Relaxed structures: Pnma PdSi(011) on Fm-3m NaBr(100)

3 cells of PdSi(011) on 7 of NaBr(100), with [1-11] along [01-3]; the film is strained by +4.0% and −1.1% in the plane and −1.2% along its normal. The learned potential PET-MAD placed the film on the substrate, for up to three pairs of terminations. DFT then relaxed up to 6 Å on each side of the interface, with the rest of the substrate held and the rest of the film rigid, and the same atoms of each slab alone.

The interface (49 Br, 49 Na, 48 Pd and 48 Si atoms), relaxed in r2SCAN+rVV10:
194
Lattice="4.165 8.3299 0 -12.4949 4.165 0 0 0 44.8" pbc="T T F"
Br -2.081 2.077 7.04
Br -10.411 6.242 7.04
Br -6.246 6.242 7.04
Br -2.081 6.242 7.04
Br 2.084 6.242 7.04
Br -6.246 10.407 7.04
Br -2.081 10.407 7.04
Na -8.327 4.162 7.17
Na -4.162 4.162 7.17
Na 0.003 4.162 7.17
Na -8.327 8.327 7.17
Na -4.162 8.327 7.17
Na 0.003 8.327 7.17
Na -8.327 12.492 7.17
Na -6.239 2.085 10.031
Na -2.074 2.085 10.031
Na -10.404 6.25 10.031
Na -6.239 6.25 10.031
Na -2.074 6.25 10.031
Na 2.091 6.25 10.031
Na -6.239 10.415 10.031
Br -8.33 4.162 10.069
Br -4.165 4.162 10.069
Br 0 4.162 10.069
Br -8.33 8.327 10.069
Br -4.165 8.327 10.069
Br 0 8.327 10.069
Br 4.165 8.327 10.069
Na 0 0 13.001
Br -6.247 2.083 13.001
Br -2.083 2.083 13.001
Na -8.33 4.165 13.001
Na -4.165 4.165 13.001
Na 0 4.165 13.001
Br -10.412 6.247 13.001
Br -6.247 6.247 13.001
Br -2.083 6.247 13.001
Br 2.083 6.247 13.001
Na -8.33 8.33 13.001
Na -4.165 8.33 13.001
Na 0 8.33 13.001
Br -6.247 10.412 13.001
Br 0 0 15.946
Na -6.247 2.082 15.946
Na -2.083 2.083 15.946
Br -8.33 4.165 15.946
Br -4.165 4.165 15.946
Br 0 4.165 15.946
Na -10.412 6.247 15.946
Na -6.247 6.247 15.946
Na -2.083 6.247 15.946
Na 2.083 6.247 15.946
Br -8.33 8.33 15.946
Br -4.165 8.33 15.946
Br 0 8.33 15.946
Na -6.247 10.412 15.946
Na 0 0 18.892
Br -6.247 2.082 18.892
Br -2.083 2.083 18.892
Na -8.33 4.165 18.892
Na -4.165 4.165 18.892
Na 0 4.165 18.892
Br -10.412 6.247 18.892
Br -6.247 6.247 18.892
Br -2.083 6.247 18.892
Br 2.083 6.247 18.892
Na -8.33 8.33 18.892
Na -4.165 8.33 18.892
Na 0 8.33 18.892
Br -6.247 10.412 18.892
Na -6.26 2.086 21.829
Na -2.087 2.07 21.826
Br 0.029 4.135 21.825
Br -4.177 4.163 21.779
Na -10.398 6.246 21.789
Na -6.279 6.231 21.793
Na -2.09 6.241 21.823
Na 2.097 6.264 21.812
Br -0.008 8.321 21.788
Br -4.212 8.36 21.81
Na -6.284 10.423 21.785
Br -8.389 4.149 21.922
Br -12.457 4.184 21.933
Br -8.336 8.334 21.899
Br -6.297 6.277 24.633
Br -2.127 2.115 24.716
Na -4.17 4.193 24.675
Na -0.102 4.183 24.73
Br -2.094 6.228 24.712
Br 2.117 6.204 24.675
Na -4.093 8.267 24.688
Na -0.037 8.268 24.692
Br -2.102 10.358 24.725
Na -8.134 4.139 25.026
Br -10.356 6.206 25.013
Na -8.315 8.341 25
Br -6.345 10.544 25.019
Na 3.923 8.387 25.106
Si 0.513 5.189 27.579
Si -10.446 6.122 27.581
Si -4.815 7.541 27.561
Si 0.711 8.907 27.646
Si -6.328 10.781 27.574
Si -4.987 3.858 27.667
Pd -9.04 4.288 28.337
Pd -0.016 2.87 28.364
Pd -3.453 5.674 28.384
Pd 2.052 7.011 28.353
Pd -6.897 8.456 28.375
Pd -1.374 9.826 28.394
Pd -11.883 4.271 28.48
Pd -2.968 2.897 28.635
Pd -6.279 5.707 28.635
Pd -0.771 7.062 28.611
Pd -9.918 8.411 28.561
Pd -4.355 9.85 28.589
Si -1.498 1.04 29.133
Si -6.965 3.374 29.141
Si -8.425 6.617 29.097
Si -8.347 10.285 29.089
Si -1.39 4.74 29.211
Si -2.898 8.019 29.168
Si -4.67 2.459 30.401
Si 0.87 3.839 30.377
Si -10.163 4.733 30.422
Si -4.598 6.147 30.417
Si 0.936 7.505 30.402
Si -6.046 9.386 30.417
Pd 0.237 1.503 31.108
Pd -8.709 2.93 31.126
Pd -3.167 4.31 31.135
Pd 2.377 5.688 31.118
Pd -6.691 7.095 31.148
Pd -1.133 8.473 31.131
Pd -9.575 7.001 31.331
Pd -2.634 1.431 31.402
Pd -6.076 4.223 31.395
Pd -0.522 5.579 31.445
Pd -3.997 8.39 31.425
Pd -7.46 11.151 31.36
Si -1.135 3.28 32.198
Si -8.161 5.2 32.176
Si -2.594 6.568 32.194
Si 2.957 7.947 32.17
Si -8.099 8.866 32.194
Si -2.521 10.26 32.192
Si -4.26 4.558 33.285
Si 1.293 5.946 33.285
Si -11.343 6.419 33.28
Si -5.789 7.807 33.28
Si -0.236 9.195 33.28
Si -5.648 11.499 33.285
Pd -11.908 4.117 34.032
Pd -6.354 5.505 34.032
Pd -0.801 6.894 34.032
Pd -2.884 2.71 34.056
Pd -9.825 8.263 34.056
Pd -4.272 9.652 34.056
Pd -5.758 2.672 34.334
Pd -0.205 4.06 34.334
Pd -9.286 5.435 34.331
Pd -3.733 6.823 34.331
Pd 1.82 8.212 34.331
Pd -7.146 9.614 34.334
Si -0.809 1.725 35.071
Si -7.867 3.587 35.067
Si -2.314 4.975 35.067
Si -7.751 7.278 35.071
Si -2.197 8.666 35.071
Si -9.256 10.528 35.067
Si -4.015 3.098 36.286
Si 1.538 4.486 36.286
Si -11.036 4.951 36.271
Si -5.483 6.34 36.271
Si 0.071 7.728 36.271
Si -5.403 10.039 36.286
Pd -2.532 1.277 36.827
Pd -6.152 4.026 36.835
Pd -0.599 5.414 36.835
Pd -9.473 6.831 36.827
Pd -3.92 8.219 36.827
Pd -7.541 10.968 36.835
Pd 0.043 2.646 37.099
Pd -8.961 4.053 37.128
Pd -3.408 5.441 37.128
Pd 2.146 6.83 37.128
Pd -6.899 8.199 37.099
Pd -1.345 9.587 37.099
Si -0.495 0.326 37.821
Si -2.061 3.551 37.83
Si -7.436 5.879 37.821
Si -1.883 7.267 37.821
Si -9.002 9.105 37.83
Si -3.449 10.493 37.83

The strained slab of Pnma PdSi(011) alone (48 Pd and 48 Si atoms), relaxed in r2SCAN+rVV10:
96
Lattice="4.165 8.3299 0 -12.4949 4.165 0 0 0 24" pbc="T T F"
Si -10.405 6.106 6.833
Si -4.852 7.495 6.833
Si 0.702 8.883 6.833
Si -4.996 3.802 6.851
Si 0.557 5.19 6.851
Si -6.385 10.743 6.851
Pd 0.021 2.863 7.649
Pd -9.04 4.248 7.627
Pd -3.486 5.636 7.627
Pd 2.067 7.024 7.627
Pd -6.921 8.416 7.649
Pd -1.367 9.804 7.649
Pd -2.972 2.872 7.877
Pd -11.867 4.27 7.875
Pd -6.314 5.658 7.875
Pd -0.76 7.047 7.875
Pd -9.914 8.425 7.877
Pd -4.36 9.814 7.877
Si -1.507 1.042 8.395
Si -6.956 3.335 8.416
Si -1.402 4.724 8.417
Si -8.448 6.595 8.395
Si -2.895 7.984 8.395
Si -8.344 10.277 8.416
Si -4.677 2.45 9.654
Si 0.876 3.838 9.654
Si -10.168 4.734 9.665
Si -4.615 6.123 9.665
Si 0.938 7.511 9.665
Si -6.066 9.392 9.654
Pd 0.246 1.525 10.391
Pd -8.728 2.912 10.39
Pd -3.174 4.301 10.39
Pd 2.379 5.689 10.39
Pd -6.696 7.079 10.391
Pd -1.142 8.467 10.391
Pd -2.63 1.433 10.655
Pd -6.082 4.198 10.672
Pd -0.529 5.586 10.673
Pd -9.571 6.987 10.655
Pd -4.018 8.375 10.655
Pd -7.47 11.139 10.673
Si -8.162 5.173 11.439
Si -2.608 6.561 11.439
Si 2.945 7.949 11.439
Si -1.146 3.296 11.454
Si -8.088 8.849 11.454
Si -2.534 10.237 11.453
Si -4.266 4.549 12.546
Si 1.287 5.937 12.546
Si -11.348 6.41 12.541
Si -5.795 7.798 12.541
Si -0.242 9.186 12.541
Si -5.654 11.49 12.546
Pd -2.889 2.701 13.317
Pd -11.913 4.108 13.293
Pd -6.36 5.496 13.293
Pd -0.807 6.884 13.293
Pd -9.831 8.254 13.317
Pd -4.278 9.642 13.317
Pd -5.764 2.663 13.595
Pd -0.211 4.051 13.595
Pd -9.292 5.426 13.591
Pd -3.739 6.814 13.591
Pd 1.815 8.203 13.591
Pd -7.152 9.605 13.595
Si -0.815 1.716 14.331
Si -7.873 3.578 14.328
Si -2.32 4.966 14.328
Si -7.757 7.269 14.331
Si -2.203 8.657 14.331
Si -9.261 10.519 14.328
Si -4.021 3.088 15.547
Si 1.533 4.477 15.547
Si -11.042 4.942 15.532
Si -5.489 6.33 15.532
Si 0.065 7.719 15.532
Si -5.409 10.03 15.547
Pd -2.538 1.268 16.087
Pd -6.158 4.017 16.096
Pd -0.605 5.405 16.096
Pd -9.479 6.822 16.087
Pd -3.926 8.21 16.087
Pd -7.547 10.959 16.096
Pd 0.037 2.637 16.36
Pd -8.967 4.044 16.388
Pd -3.413 5.432 16.388
Pd 2.14 6.821 16.388
Pd -6.904 8.19 16.36
Pd -1.351 9.578 16.36
Si -0.5 0.317 17.081
Si -2.067 3.542 17.091
Si -7.442 5.87 17.081
Si -1.889 7.258 17.081
Si -9.008 9.096 17.091
Si -3.455 10.484 17.091
